Relaxed structures: R-3m Pt3Te4(0001) on R-3m PdCoO2(01-12)

8 cells of Pt3Te4(0001) on 6 of PdCoO2(01-12), with [10-10] along [20-2-1]; the film is strained by −2.0% and −4.4% in the plane and +5.2% along its normal. The learned potential PET-MAD placed the film on the substrate, for up to three pairs of terminations. DFT then relaxed up to 6 Å on each side of the interface, with the rest of the substrate held and the rest of the film rigid, and the same atoms of each slab alone.

The strained slab of R-3m Pt3Te4(0001) alone (24 Pt and 32 Te atoms), relaxed in r2SCAN+rVV10:
56
Lattice="2.817 6.133 0 -14.0851 6.133 0 0 0 23.04" pbc="T T F"
Te -1.758 1.475 6.603
Te -5.279 3.008 6.603
Te 1.411 3.775 6.603
Te -8.801 4.542 6.603
Te -2.11 5.308 6.603
Te -12.322 6.075 6.603
Te -5.632 6.841 6.603
Te -9.153 8.375 6.603
Pt -0.809 3.492 7.908
Pt -4.33 5.025 7.908
Pt 2.36 5.792 7.908
Pt -7.852 6.559 7.908
Pt -1.161 7.325 7.908
Pt -11.373 8.092 7.908
Pt -4.682 8.859 7.908
Pt -8.204 10.392 7.908
Pt 0.499 1.694 9.433
Pt -3.022 3.227 9.433
Pt -6.544 4.761 9.433
Pt 0.147 5.527 9.433
Pt -10.065 6.294 9.433
Pt -3.375 7.061 9.433
Pt -6.896 8.594 9.433
Pt -10.417 10.127 9.433
Te -1.72 1.414 10.739
Te -5.241 2.947 10.739
Te 1.45 3.714 10.739
Te -8.762 4.48 10.739
Te -2.072 5.247 10.739
Te -12.283 6.013 10.739
Te -5.593 6.78 10.739
Te -9.114 8.313 10.739
Te -0.773 3.418 13.527
Te -4.295 4.951 13.527
Te 2.396 5.718 13.527
Te -7.816 6.484 13.527
Te -1.126 7.251 13.527
Te -11.337 8.018 13.527
Te -4.647 8.784 13.527
Te -8.168 10.318 13.527
Pt 0.528 1.61 14.985
Pt -2.994 3.143 14.985
Pt -6.515 4.677 14.985
Pt 0.175 5.443 14.985
Pt -10.036 6.21 14.985
Pt -3.346 6.977 14.985
Pt -6.867 8.51 14.985
Pt -10.388 10.043 14.985
Te -1.693 1.336 16.471
Te -5.214 2.87 16.471
Te 1.476 3.636 16.471
Te -8.735 4.403 16.471
Te -2.045 5.17 16.471
Te -12.257 5.936 16.471
Te -5.566 6.703 16.471
Te -9.088 8.236 16.471

The interface (30 Co, 60 O, 30 Pd, 24 Pt and 32 Te atoms), relaxed in r2SCAN+rVV10:
176
Lattice="2.817 6.133 0 -14.0851 6.133 0 0 0 35.84" pbc="T T F"
O -4.225 2.368 6.726
O -1.408 2.368 6.726
O -12.676 8.501 6.726
O -9.859 8.501 6.726
O -7.042 8.501 6.726
O -4.225 8.501 6.726
Co -5.633 3.41 7.268
Co -2.816 3.41 7.268
Co 0.001 3.41 7.268
Pd -12.674 6.617 7.296
Pd -9.857 6.617 7.296
Pd -7.04 6.617 7.296
Pd -4.223 6.617 7.296
Pd -1.406 6.617 7.296
Pd 1.411 6.617 7.296
Co -11.267 9.543 7.268
Co -8.45 9.543 7.268
Co -5.633 9.543 7.268
O -9.858 4.635 7.712
O -7.041 4.635 7.712
O -4.224 4.635 7.712
O -1.407 4.635 7.712
O 1.41 4.635 7.712
O -9.858 10.768 7.712
O -5.633 3.045 9.071
O -2.816 3.045 9.071
O 0.001 3.045 9.071
O -11.268 9.178 9.071
O -8.45 9.178 9.071
O -5.633 9.178 9.071
Pd 0.001 1.116 9.603
Co -7.043 4.186 9.574
Co -4.226 4.186 9.574
Co -1.409 4.186 9.574
Co 1.408 4.186 9.574
Pd -11.267 7.249 9.603
Pd -8.45 7.249 9.603
Pd -5.633 7.249 9.603
Pd -2.816 7.249 9.603
Pd 0.001 7.249 9.603
Co -9.86 10.319 9.574
Co -7.043 10.319 9.574
O -11.267 5.323 10.112
O -8.45 5.323 10.112
O -5.633 5.323 10.112
O -2.816 5.323 10.112
O 0.001 5.323 10.112
O -11.267 11.457 10.112
O -7.041 3.7 11.407
O -4.224 3.7 11.407
O -1.407 3.7 11.407
O 1.41 3.7 11.407
O -9.858 9.833 11.407
O -7.041 9.833 11.407
Pd -1.409 1.773 11.936
Co -8.451 4.839 11.936
Co -5.634 4.839 11.936
Co -2.817 4.839 11.936
Co 0 4.839 11.936
Pd -12.677 7.906 11.936
Pd -9.86 7.906 11.936
Pd -7.043 7.906 11.936
Pd -4.226 7.906 11.936
Pd -1.408 7.906 11.936
Co -11.268 10.972 11.936
Co -8.451 10.972 11.936
O -9.858 5.982 12.442
O -12.678 5.983 12.454
O -7.04 5.981 12.464
O -4.225 5.981 12.473
O -1.411 5.982 12.464
O 1.408 5.983 12.456
O -8.452 10.487 13.749
O -8.444 4.35 13.758
O -5.629 4.351 13.765
O -2.82 4.357 13.769
O 0.001 4.36 13.76
O -11.268 10.495 13.759
Pd -2.82 2.436 14.285
Pd 0.004 2.434 14.269
Co -9.856 5.497 14.258
Co -7.033 5.493 14.298
Co -4.227 5.497 14.318
Co -1.415 5.497 14.3
Co 1.416 5.506 14.286
Pd -11.273 8.574 14.267
Pd -8.448 8.562 14.258
Pd -5.623 8.557 14.284
Pd -2.817 8.557 14.283
Co -9.861 11.632 14.279
O 0.006 0.513 14.798
O -11.267 6.641 14.759
O -8.445 6.637 14.777
O -5.631 6.635 14.822
O -2.819 6.639 14.837
O -0.001 6.639 14.786
O -9.869 5.028 16.06
O -7.04 5.031 16.146
O -1.402 5.028 16.135
O 1.436 5.051 16.117
O -9.847 11.16 16.111
O -4.24 5.033 16.165
Co -11.261 6.221 16.549
Pd -7.038 3.064 16.61
Pd -4.223 3.06 16.612
Pd -1.397 3.071 16.59
Pd 1.416 3.106 16.576
Co -14.044 6.215 16.642
Co -8.471 6.193 16.58
Co 0.015 6.228 16.575
Pd -9.851 9.194 16.565
Pd -7.056 9.231 16.556
Co -5.649 6.236 16.671
Co -2.816 6.195 16.681
O -9.867 7.264 17.045
O -1.383 1.154 17.091
O -12.616 7.345 17.073
O -7.122 7.337 17.091
O -4.223 7.309 17.15
O -1.376 7.283 17.136
Te -9.356 4.627 19.116
Te -5.886 3.127 19.301
Te 0.782 3.85 19.265
Te -2.742 5.419 19.327
Te -13.136 6.072 19.287
Te -9.803 8.588 19.291
Te -2.434 1.713 19.421
Te -6.128 6.817 19.358
Pt -10.761 6.433 20.596
Pt -7.527 8.74 20.662
Pt -0.19 1.847 20.767
Pt -7.212 4.904 20.77
Pt -0.521 5.724 20.764
Pt -3.994 7.218 20.815
Pt -11.119 10.26 20.84
Pt -3.705 3.446 20.882
Te -8.575 6.742 22.082
Te -8.822 10.546 22.123
Te 1.663 5.971 22.239
Te -12.024 8.165 22.205
Te -5.351 9.017 22.21
Te -1.428 3.681 22.25
Te -5.037 5.255 22.295
Te -1.785 7.53 22.277
Te -2.413 1.679 24.951
Te -5.934 3.212 24.951
Te 0.756 3.979 24.951
Te -9.455 4.746 24.951
Te -2.765 5.512 24.951
Te -12.976 6.279 24.951
Te -6.286 7.046 24.951
Te -9.807 8.579 24.951
Pt -0.197 1.958 26.272
Pt -3.718 3.491 26.272
Pt -7.239 5.025 26.272
Pt -0.549 5.791 26.272
Pt -10.76 6.558 26.272
Pt -4.07 7.324 26.272
Pt -7.591 8.858 26.272
Pt -11.113 10.391 26.272
Pt -1.499 3.766 27.791
Pt -5.02 5.299 27.791
Pt 1.671 6.066 27.791
Pt -8.541 6.832 27.791
Pt -1.851 7.599 27.791
Pt -12.062 8.365 27.791
Pt -5.372 9.132 27.791
Pt -8.893 10.665 27.791
Te -2.452 1.746 29.102
Te -5.973 3.279 29.102
Te 0.717 4.046 29.102
Te -9.494 4.813 29.102
Te -2.804 5.579 29.102
Te -13.016 6.346 29.102
Te -6.325 7.112 29.102
Te -9.847 8.646 29.102

The strained slab of R-3m Pt3Te4(0001) alone (24 Pt and 32 Te atoms), relaxed in r2SCAN+rVV10:
56
Lattice="2.817 6.133 0 -14.0851 6.133 0 0 0 23.04" pbc="T T F"
Te -2.382 1.618 6.636
Te -5.904 3.151 6.636
Te 0.786 3.918 6.636
Te -9.426 4.685 6.636
Te -2.735 5.451 6.636
Te -12.947 6.218 6.636
Te -6.256 6.985 6.636
Te -9.778 8.518 6.636
Pt -0.162 1.893 8.099
Pt -3.684 3.426 8.098
Pt -7.205 4.96 8.099
Pt -0.514 5.726 8.099
Pt -10.726 6.493 8.099
Pt -4.035 7.259 8.099
Pt -7.557 8.793 8.099
Pt -11.079 10.326 8.099
Te -1.464 3.7 9.538
Te -4.985 5.232 9.538
Te 1.706 6 9.539
Te -8.506 6.766 9.538
Te -1.816 7.533 9.538
Te -12.027 8.299 9.539
Te -5.337 9.066 9.538
Te -8.858 10.599 9.539
Te -2.41 1.698 12.32
Te -5.932 3.231 12.32
Te 0.759 3.997 12.32
Te -9.453 4.764 12.32
Te -2.763 5.531 12.32
Te -12.974 6.297 12.32
Te -6.284 7.064 12.32
Te -9.805 8.597 12.32
Pt -0.194 1.976 13.641
Pt -3.716 3.51 13.641
Pt -7.237 5.043 13.641
Pt -0.546 5.809 13.641
Pt -10.758 6.576 13.641
Pt -4.068 7.343 13.641
Pt -7.589 8.876 13.641
Pt -11.11 10.409 13.641
Pt -1.496 3.784 15.159
Pt -5.018 5.317 15.159
Pt 1.673 6.084 15.159
Pt -8.539 6.85 15.159
Pt -1.848 7.617 15.159
Pt -12.06 8.384 15.159
Pt -5.37 9.15 15.159
Pt -8.891 10.684 15.159
Te -2.45 1.764 16.471
Te -5.971 3.298 16.471
Te 0.719 4.064 16.471
Te -9.492 4.831 16.471
Te -2.802 5.598 16.471
Te -13.013 6.364 16.471
Te -6.323 7.131 16.471
Te -9.844 8.664 16.471
